Relaxed crystal structures

NaBaIr4As4 (Cmmm), relaxed in r2SCAN+rVV10:
{"group": "Cmmm", "cell": {"a": 5.668, "b": 12.772, "c": 5.673}, "sites": [["Na", "2a", 0, 0, 0], ["Ba", "2c", 0.5, 0, 0.5], ["Ir", "8m", 0.25, 0.25, 0.2472], ["As", "4i", 0, 0.3618, 0], ["As", "4j", 0, 0.1424, 0.5]]}

BaIr2As2 (I4/mmm), relaxed in r2SCAN+rVV10:
{"group": "I4/mmm", "cell": {"a": 4.056, "c": 12.871}, "sites": [["Ba", "2a", 0, 0, 0], ["Ir", "4d", 0, 0.5, 0.25], ["As", "4e", 0, 0, 0.3574]]}

Ba2As (I4/mmm), relaxed in r2SCAN+rVV10:
{"group": "I4/mmm", "cell": {"a": 4.978, "c": 17.949}, "sites": [["Ba", "4c", 0, 0.5, 0], ["Ba", "4e", 0, 0, 0.3162], ["As", "4e", 0, 0, 0.1328]]}

BaIrAs (P63/mmc), relaxed in r2SCAN+rVV10:
{"group": "P6_3/mmc", "cell": {"a": 4.207, "c": 9.795}, "sites": [["Ba", "2a", 0, 0, 0], ["Ir", "2c", "1/3", "2/3", 0.25], ["As", "2d", "1/3", "2/3", 0.75]]}

BaIr (P63/mmc), relaxed in r2SCAN+rVV10:
{"group": "P6_3/mmc", "cell": {"a": 5.326, "c": 4.844}, "sites": [["Ir", "2a", 0, 0, 0], ["Ba", "2c", "1/3", "2/3", 0.25]]}

NaBa3Ir4 (P63/mmc), relaxed in r2SCAN+rVV10:
{"group": "P6_3/mmc", "cell": {"a": 10.47, "c": 4.784}, "sites": [["Ir", "2a", 0, 0, 0], ["Ir", "6g", 0.5, 0, 0], ["Ba", "6h", 0.1745, 0.349, 0.25], ["Na", "2d", "1/3", "2/3", 0.75]]}

BaIr2 (P6/mmm), relaxed in r2SCAN+rVV10:
{"group": "P6/mmm", "cell": {"a": 4.22, "c": 4.965}, "sites": [["Ba", "1a", 0, 0, 0], ["Ir", "2d", "1/3", "2/3", 0.5]]}

BaIr (P63/mmc), relaxed in PBEsol:
{"group": "P6_3/mmc", "cell": {"a": 5.267, "c": 4.846}, "sites": [["Ir", "2a", 0, 0, 0], ["Ba", "2c", "1/3", "2/3", 0.25]]}
